Relaxed crystal structures

SrZnAs2O7 (P21/c), relaxed in r2SCAN:
{"group": "P2_1/c", "cell": {"a": 5.528, "b": 8.341, "c": 14.142, "beta": 111.89}, "sites": [["Sr", "4e", 0.0098, 0.17, 0.2185], ["Zn", "4e", 0.2719, 0.6437, 0.6099], ["As", "4e", 0.3417, 0.1941, 0.0142], ["As", "4e", 0.4166, 0.0233, 0.6616], ["O", "4e", 0.0979, 0.1725, 0.9009], ["O", "4e", 0.1737, 0.0463, 0.7023], ["O", "4e", 0.279, 0.0984, 0.1076], ["O", "4e", 0.3086, 0.6178, 0.7661], ["O", "4e", 0.3172, 0.1005, 0.5376], ["O", "4e", 0.3516, 0.6551, 0.4757], ["O", "4e", 0.4984, 0.1669, 0.3472]]}

Ca2NdTaO6 (Pc), relaxed in r2SCAN:
{"group": "Pc", "cell": {"a": 5.608, "b": 5.896, "c": 9.839, "beta": 124.41}, "sites": [["Ca", "2a", 0, 0.1961, 0], ["Ca", "2a", 0.2287, 0.2447, 0.7452], ["Nd", "2a", 0.4567, 0.3121, 0.4898], ["Ta", "2a", 0.7282, 0.2459, 0.2437], ["O", "2a", 0.0754, 0.0739, 0.2999], ["O", "2a", 0.3906, 0.4304, 0.192], ["O", "2a", 0.4886, 0.035, 0.6726], ["O", "2a", 0.6182, 0.3026, 0.0155], ["O", "2a", 0.8369, 0.1924, 0.4736], ["O", "2a", 0.9761, 0.4721, 0.8163]]}

Ca2NdTaO6 (P21), relaxed in r2SCAN:
{"group": "P2_1", "cell": {"a": 5.617, "b": 5.879, "c": 8.135, "beta": 89.65}, "sites": [["Ta", "2a", 0.7442, 0, 0.744], ["Ca", "2a", 0.7481, 0.0018, 0.2589], ["Nd", "2a", 0.2307, 0.0606, 0.996], ["Ca", "2a", 0.2573, 0.9508, 0.5072], ["O", "2a", 0.0301, 0.8143, 0.8112], ["O", "2a", 0.4476, 0.1647, 0.7079], ["O", "2a", 0.9277, 0.2769, 0.8246], ["O", "2a", 0.5892, 0.7103, 0.6837], ["O", "2a", 0.6328, 0.9522, 0.9841], ["O", "2a", 0.8658, 0.0652, 0.5247]]}

K3Nb8O21 (P63/mcm), relaxed in r2SCAN:
{"group": "P6_3/mcm", "cell": {"a": 9.182, "c": 12.028}, "sites": [["K", "6g", 0.405, 0, 0.25], ["Nb", "4d", "1/3", "2/3", 0], ["Nb", "12k", 0.249, 0, 0.5946], ["O", "6g", 0.7964, 0, 0.25], ["O", "12k", 0.201, 0, 0.0731], ["O", "24l", 0.1676, 0.4811, 0.5955]]}
